Relaxed structures: P42/mnm TaO2(100) on R-3c Al2O3(0001)

3 cells of TaO2(100) on 2 of Al2O3(0001), with [010] along [1-210]; the film is strained by −3.9% and −4.0% in the plane and +4.5% along its normal. The learned potential PET-MAD placed the film on the substrate, for up to three pairs of terminations. DFT then relaxed up to 6 Å on each side of the interface, with the rest of the substrate held and the rest of the film rigid, and the same atoms of each slab alone.

The interface (32 Al, 78 O and 15 Ta atoms), relaxed in r2SCAN+rVV10:
125
Lattice="4.7491 0 0 0 8.2256 0 0 0 44.8" pbc="T T F"
Al 0.001 2.742 7.204
Al 2.375 6.855 7.204
O 3.249 0.062 7.397
O 0.804 1.268 7.397
O 3.071 2.781 7.396
O 0.875 4.175 7.397
O 3.178 5.381 7.397
O 0.697 6.894 7.396
Al 2.375 1.37 8.279
Al 0 5.483 8.279
Al 0 0 8.543
Al 2.375 4.112 8.543
O 1.637 0.089 9.543
O 3.853 1.371 9.544
O 1.634 2.649 9.543
O 4.012 4.202 9.543
O 1.478 5.484 9.544
O 4.009 6.762 9.543
Al 0 2.741 10.418
Al 2.375 6.854 10.418
Al 2.374 1.371 10.875
Al 0 5.484 10.875
O 0.727 1.482 11.721
O 3.295 2.742 11.721
O 0.727 4.001 11.721
O 3.102 5.595 11.721
O 0.92 6.855 11.721
O 3.102 8.114 11.721
Al 0 0 12.559
Al 2.375 4.113 12.559
Al 0 2.742 13.041
Al 2.375 6.855 13.041
O 1.454 0 13.879
O 4.022 1.26 13.879
O 1.647 2.853 13.879
O 3.829 4.113 13.879
O 1.647 5.372 13.879
O 4.022 6.966 13.879
Al 2.375 1.371 14.717
Al 0 5.484 14.717
Al 0 0 15.2
Al 2.375 4.113 15.2
O 3.102 0.111 16.038
O 0.92 1.371 16.038
O 3.102 2.631 16.038
O 0.727 4.224 16.038
O 3.295 5.484 16.038
O 0.727 6.743 16.038
Al 0 2.742 16.876
Al 2.375 6.855 16.876
Al 2.375 1.371 17.359
Al 0 5.484 17.359
O 4.022 1.482 18.197
O 1.454 2.742 18.197
O 4.022 4.001 18.197
O 1.647 5.595 18.197
O 3.829 6.855 18.197
O 1.647 8.114 18.197
Al 2.384 4.13 19.062
Al 4.737 8.208 19.053
Al 0.004 2.739 19.443
Al 2.372 6.861 19.529
O 0.716 6.962 20.346
O 3.282 0.02 20.356
O 0.725 1.348 20.434
O 3.181 2.822 20.426
O 0.878 4.067 20.412
O 3.108 5.369 20.353
Al 2.39 1.34 21.433
Al 4.74 5.515 21.405
Al 2.389 4.142 21.686
Al 4.741 8.198 21.667
Al 0.02 2.733 22.204
O 1.576 0.07 22.479
O 1.699 2.707 22.523
O 3.962 4.211 22.544
O 1.504 5.461 22.467
O 4.019 6.81 22.512
O 3.892 1.301 22.56
Al 2.359 6.856 22.946
O 2.38 6.843 24.772
O 1.715 4.216 25.125
O 1.668 1.23 25.152
Ta 2.43 2.718 25.949
Ta 2.685 5.539 26.207
Ta 2.674 8.14 26.211
O 4.148 6.842 26.718
O 3.851 1.444 26.785
O 3.853 4.007 26.783
O 1.394 2.728 27.535
O 1.489 5.461 27.688
O 1.49 8.214 27.702
Ta 0.175 1.345 28.545
Ta 0.174 4.109 28.542
Ta 0.209 6.836 28.598
O 3.732 2.726 29.468
O 3.763 5.471 29.549
O 3.766 8.205 29.549
O 1.381 1.364 30.131
O 1.381 4.088 30.13
O 1.384 6.839 30.168
Ta 2.545 2.727 31.134
Ta 2.545 5.469 31.134
Ta 2.545 8.211 31.134
O 3.717 1.356 32.143
O 3.717 4.098 32.143
O 3.717 6.84 32.143
O 1.372 2.722 32.757
O 1.372 5.463 32.757
O 1.372 8.205 32.757
Ta 0.16 1.352 33.694
Ta 0.16 4.094 33.694
Ta 0.16 6.836 33.694
O 3.654 2.723 34.659
O 3.654 5.465 34.659
O 3.654 8.207 34.659
O 1.111 1.355 35.505
O 1.111 4.097 35.505
O 1.111 6.839 35.505
Ta 2.467 2.727 36.134
Ta 2.467 5.469 36.134
Ta 2.467 8.211 36.134
O 2.944 1.357 37.416
O 2.944 4.098 37.416
O 2.944 6.84 37.416

The strained slab of P42/mnm TaO2(100) alone (30 O and 15 Ta atoms), relaxed in r2SCAN+rVV10:
45
Lattice="4.7491 0 0 0 8.2256 0 0 0 25.6" pbc="T T F"
O 2.168 1.433 6.46
O 2.179 4.022 6.457
O 1.804 6.84 6.752
Ta 2.591 0.089 7.693
Ta 2.593 5.366 7.693
Ta 2.475 2.729 7.973
O 3.886 6.841 8.315
O 3.915 1.387 8.523
O 3.915 4.069 8.524
O 1.437 0.02 9.221
O 1.437 5.437 9.221
O 1.264 2.728 9.416
Ta 0.178 6.841 10.171
Ta 0.14 1.199 10.281
Ta 0.141 4.258 10.281
O 3.797 2.728 11.13
O 3.678 5.502 11.191
O 3.678 8.18 11.191
O 1.367 1.363 11.815
O 1.367 4.094 11.815
O 1.349 6.841 11.84
Ta 2.517 2.729 12.811
Ta 2.517 5.471 12.811
Ta 2.517 8.213 12.811
O 3.69 1.358 13.82
O 3.69 4.1 13.82
O 3.69 6.842 13.82
O 1.345 2.724 14.434
O 1.345 5.466 14.434
O 1.345 8.207 14.434
Ta 0.133 1.354 15.371
Ta 0.133 4.096 15.371
Ta 0.133 6.838 15.371
O 3.627 2.725 16.337
O 3.627 5.467 16.337
O 3.627 8.209 16.337
O 1.083 1.358 17.183
O 1.083 4.099 17.183
O 1.083 6.841 17.183
Ta 2.439 2.73 17.812
Ta 2.439 5.471 17.812
Ta 2.439 8.213 17.812
O 2.916 1.359 19.094
O 2.916 4.101 19.094
O 2.916 6.843 19.094
